Relaxed crystal structures

Y5Ag2 (C2/c), relaxed in r2SCAN:
{"group": "C2/c", "cell": {"a": 16.845, "b": 6.859, "c": 7.005, "beta": 95.08}, "sites": [["Y", "4e", 0, 0.0461, 0.25], ["Y", "8f", 0.0943, 0.3763, 0.9533], ["Y", "8f", 0.2231, 0.0523, 0.2948], ["Ag", "8f", 0.1107, 0.2167, 0.5498]]}

Y2AgSi3 (P6/mmm), relaxed in r2SCAN:
{"group": "P6/mmm", "cell": {"a": 8.188, "c": 4.115}, "sites": [["Y", "1a", 0, 0, 0], ["Y", "3f", 0.5, 0, 0], ["Ag", "2d", "1/3", "2/3", 0.5], ["Si", "6m", 0.1637, 0.3274, 0.5]]}

Y4AgSi3As2 (R-3m), relaxed in r2SCAN:
{"group": "R-3m", "cell": {"a": 8.182, "c": 22.642}, "sites": [["Y", "6c", 0, 0, 0.0936], ["Y", "18h", 0.5002, 0.4998, 0.0948], ["Ag", "6c", 0, 0, 0.3284], ["Si", "18h", 0.1633, 0.8367, 0.0088], ["As", "3b", 0, 0, 0.5], ["As", "9d", 0.5, 0, 0.5]]}

Y2AgSiAs (R3m), relaxed in r2SCAN:
{"group": "R3m", "cell": {"a": 4.211, "c": 22.051}, "sites": [["Y", "3a", 0, 0, 0.0915], ["Y", "3a", 0, 0, 0.9064], ["Ag", "3a", 0, 0, 0.33], ["Si", "3a", 0, 0, 0.6691], ["As", "3a", 0, 0, 0.4983]]}

CaY7Ag2Si6As4 (R3m), relaxed in r2SCAN:
{"group": "R3m", "cell": {"a": 8.196, "c": 22.76}, "sites": [["Ca", "3a", 0, 0, 0.0951], ["Y", "3a", 0, 0, 0.907], ["Y", "9b", 0.501, 0.499, 0.0955], ["Y", "9b", 0.5, 0.5, 0.9047], ["Ag", "3a", 0, 0, 0.3285], ["Ag", "3a", 0, 0, 0.6712], ["Si", "9b", 0.1635, 0.8365, 0.0077], ["Si", "9b", 0.8365, 0.1635, 0.9915], ["As", "3a", 0, 0, 0.4993], ["As", "9b", 0.4983, 0.5017, 0.501]]}

CaY7Ag2GeSi6As3 (R3m), relaxed in r2SCAN:
{"group": "R3m", "cell": {"a": 8.224, "c": 22.716}, "sites": [["Ca", "3a", 0, 0, 0.0953], ["Y", "3a", 0, 0, 0.9074], ["Y", "9b", 0.501, 0.499, 0.0963], ["Y", "9b", 0.4998, 0.5002, 0.9042], ["Ag", "3a", 0, 0, 0.3308], ["Ag", "3a", 0, 0, 0.6691], ["Si", "9b", 0.163, 0.837, 0.0064], ["Si", "9b", 0.837, 0.163, 0.9931], ["Ge", "3a", 0, 0, 0.4994], ["As", "9b", 0.4981, 0.5019, 0.5011]]}

Y4AgGe2Si3 (R-3m), relaxed in r2SCAN:
{"group": "R-3m", "cell": {"a": 8.3, "c": 22.249}, "sites": [["Y", "6c", 0, 0, 0.0939], ["Y", "18h", 0.5017, 0.4983, 0.0962], ["Ag", "6c", 0, 0, 0.3363], ["Si", "18h", 0.1626, 0.8374, 0.0025], ["Ge", "3b", 0, 0, 0.5], ["Ge", "9d", 0.5, 0, 0.5]]}

NaY7Ag2Si6As4 (Cm), relaxed in r2SCAN:
{"group": "Cm", "cell": {"a": 15.799, "b": 8.247, "c": 8.908, "beta": 130.55}, "sites": [["Y", "2a", 0.093, 0, 0.907], ["Y", "2a", 0.9019, 0, 0.0895], ["Na", "2a", 0.5944, 0, 0.9025], ["Y", "4b", 0.3422, 0.2475, 0.3982], ["Y", "2a", 0.4026, 0, 0.0881], ["Y", "4b", 0.6524, 0.2486, 0.5957], ["Ag", "2a", 0.3298, 0, 0.6679], ["Ag", "2a", 0.6665, 0, 0.3264], ["Si", "2a", 0.1668, 0, 0.3182], ["Si", "4b", 0.9228, 0.2417, 0.8258], ["Si", "2a", 0.8245, 0, 0.6795], ["Si", "4b", 0.0716, 0.2426, 0.1676], ["As", "2a", 0.496, 0, 0.4893], ["As", "2a", 0.9966, 0, 0.4983], ["As", "4b", 0.2497, 0.2456, 0.9983]]}

NaY7Ag2Si6As4 (R3m), relaxed in r2SCAN:
{"group": "R3m", "cell": {"a": 8.197, "c": 22.781}, "sites": [["Na", "3a", 0, 0, 0.097], ["Y", "3a", 0, 0, 0.9076], ["Y", "9b", 0.5018, 0.4982, 0.0964], ["Y", "9b", 0.4987, 0.5013, 0.9042], ["Ag", "3a", 0, 0, 0.33], ["Ag", "3a", 0, 0, 0.6697], ["Si", "9b", 0.1633, 0.8367, 0.0064], ["Si", "9b", 0.8367, 0.1633, 0.9936], ["As", "3a", 0, 0, 0.4993], ["As", "9b", 0.4977, 0.5023, 0.5012]]}

CaY7Ag2GeSi6As3 (Cm), relaxed in r2SCAN:
{"group": "Cm", "cell": {"a": 15.84, "b": 8.246, "c": 8.934, "beta": 130.53}, "sites": [["Y", "2a", 0.093, 0, 0.907], ["Y", "2a", 0.9045, 0, 0.0945], ["Ca", "2a", 0.5946, 0, 0.9049], ["Y", "4b", 0.3438, 0.2492, 0.4021], ["Y", "2a", 0.4031, 0, 0.0928], ["Y", "4b", 0.6528, 0.2509, 0.5966], ["Ag", "2a", 0.3294, 0, 0.6702], ["Ag", "2a", 0.6675, 0, 0.3301], ["Si", "2a", 0.1687, 0, 0.3191], ["Si", "4b", 0.9234, 0.243, 0.8291], ["Si", "2a", 0.8263, 0, 0.6822], ["Si", "4b", 0.0727, 0.2436, 0.1702], ["As", "2a", 0.4976, 0, 0.4936], ["Ge", "2a", 0.9978, 0, 0.5005], ["As", "4b", 0.2505, 0.2466, 1.0007]]}
